Relaxed point defects in PdCu2 (P-3m1)

Each is one defect in a periodic cell, named by the atoms that it adds and removes. Nearby atoms may have rearranged, and its site needn't be the most stable one. Unless it was free, the lattice is the bulk crystal's, which may come from another functional.

One Pd vacancy (Cu36Pd17), relaxed in r2SCAN:
53
Lattice="1.3308 -6.9152 -6.252 1.3308 -6.9152 6.252 -6.6542 -6.9152 0" pbc="T T T"
Cu -4.022 -14.57 -4.133
Cu -5.319 -12.316 -4.121
Cu -2.668 -12.301 -4.111
Cu -3.98 -10.001 -4.116
Cu -1.308 -9.982 -4.115
Cu 0.036 -7.654 -4.129
Cu -3.996 -17.7 -2.141
Cu -2.67 -15.368 -2.148
Cu -3.992 -13.058 -2.143
Cu -1.319 -13.067 -2.137
Cu -2.643 -10.756 -2.145
Cu 0.019 -10.768 -2.135
Cu -5.322 -10.741 -2.141
Cu -1.322 -8.451 -2.148
Cu -4.002 -8.446 -2.147
Cu 1.334 -8.445 -2.145
Cu -2.675 -6.148 -2.137
Cu 0.003 -6.136 -2.139
Pd -2.692 -18.502 -0.001
Pd -3.99 -16.162 -0.008
Pd -1.326 -16.141 -0.006
Pd -2.657 -13.829 -0.001
Pd 0.055 -13.838 0.003
Pd 1.366 -11.597 0.003
Pd -3.999 -11.507 -0.002
Pd -1.318 -11.533 0.008
Pd -2.675 -9.212 -0.008
Pd 0.007 -9.238 0.002
Pd -5.358 -9.149 -0.003
Pd -4.047 -6.908 -0.003
Pd -1.336 -6.916 0.001
Pd 1.331 -6.915 0
Pd -2.666 -4.605 0.006
Pd -0.002 -4.584 0.008
Pd -1.301 -2.244 0.001
Cu -3.996 -14.61 2.139
Cu -1.318 -14.597 2.137
Cu -5.327 -12.3 2.145
Cu -2.671 -12.295 2.148
Cu 0.01 -12.3 2.147
Cu -4.011 -9.977 2.135
Cu -1.349 -9.989 2.145
Cu 1.329 -10.005 2.141
Cu -2.674 -7.678 2.137
Cu 0 -7.688 2.143
Cu -1.323 -5.378 2.148
Cu 0.004 -3.046 2.141
Cu -4.028 -13.092 4.129
Cu -2.685 -10.763 4.115
Cu -0.013 -10.745 4.116
Cu -1.325 -8.445 4.111
Cu 1.326 -8.43 4.121
Cu 0.03 -6.176 4.133

One Cu vacancy (Cu35Pd18), relaxed in r2SCAN:
53
Lattice="1.3308 -6.9152 -6.252 1.3308 -6.9152 6.252 -6.6542 -6.9152 0" pbc="T T T"
Pd -5.323 -13.819 -6.213
Cu -3.984 -14.617 -4.113
Cu -2.647 -12.298 -4.111
Cu -3.987 -9.975 -4.109
Cu -1.327 -9.999 -4.104
Cu -0.005 -7.695 -4.109
Cu -4.014 -13.054 -2.185
Cu -5.326 -10.778 -2.182
Cu -2.672 -10.766 -2.154
Cu 1.331 -8.442 -2.15
Cu 0.017 -6.137 -2.18
Cu -3.994 -17.678 -2.13
Cu -2.668 -15.367 -2.144
Cu -1.334 -13.063 -2.143
Cu 0.014 -10.764 -2.128
Cu -3.994 -8.455 -2.144
Cu -1.326 -8.451 -2.145
Cu -2.661 -6.147 -2.143
Pd -2.672 -18.447 0.039
Pd -3.993 -16.141 0.007
Pd -1.333 -16.136 0.002
Pd -2.664 -13.83 -0.007
Pd 0.005 -13.828 0.008
Pd -3.994 -11.526 -0.024
Pd -1.329 -11.525 0
Pd 1.342 -11.531 0.043
Pd -5.324 -9.222 -0.004
Pd -2.661 -9.221 -0.004
Pd 0.002 -9.222 0.003
Pd -3.997 -6.914 0.005
Pd -1.329 -6.914 -0.005
Pd 1.331 -6.914 -0.019
Pd -2.664 -4.61 -0.002
Pd 0.001 -4.611 -0.021
Pd -1.331 -2.304 0
Cu -3.995 -14.594 2.143
Cu -1.328 -14.59 2.141
Cu -5.322 -12.293 2.139
Cu -2.674 -12.293 2.142
Cu -0.013 -12.292 2.143
Cu -3.99 -10.001 2.141
Cu -1.336 -9.99 2.149
Cu 1.325 -9.965 2.148
Cu -2.659 -7.684 2.141
Cu 0 -7.671 2.144
Cu -1.317 -5.376 2.143
Cu 0.003 -3.079 2.143
Cu -3.998 -13.06 4.121
Cu -2.676 -10.763 4.121
Cu 0.008 -10.761 4.1
Cu -1.334 -8.451 4.111
Cu 1.33 -8.44 4.121
Cu 0.005 -6.144 4.124
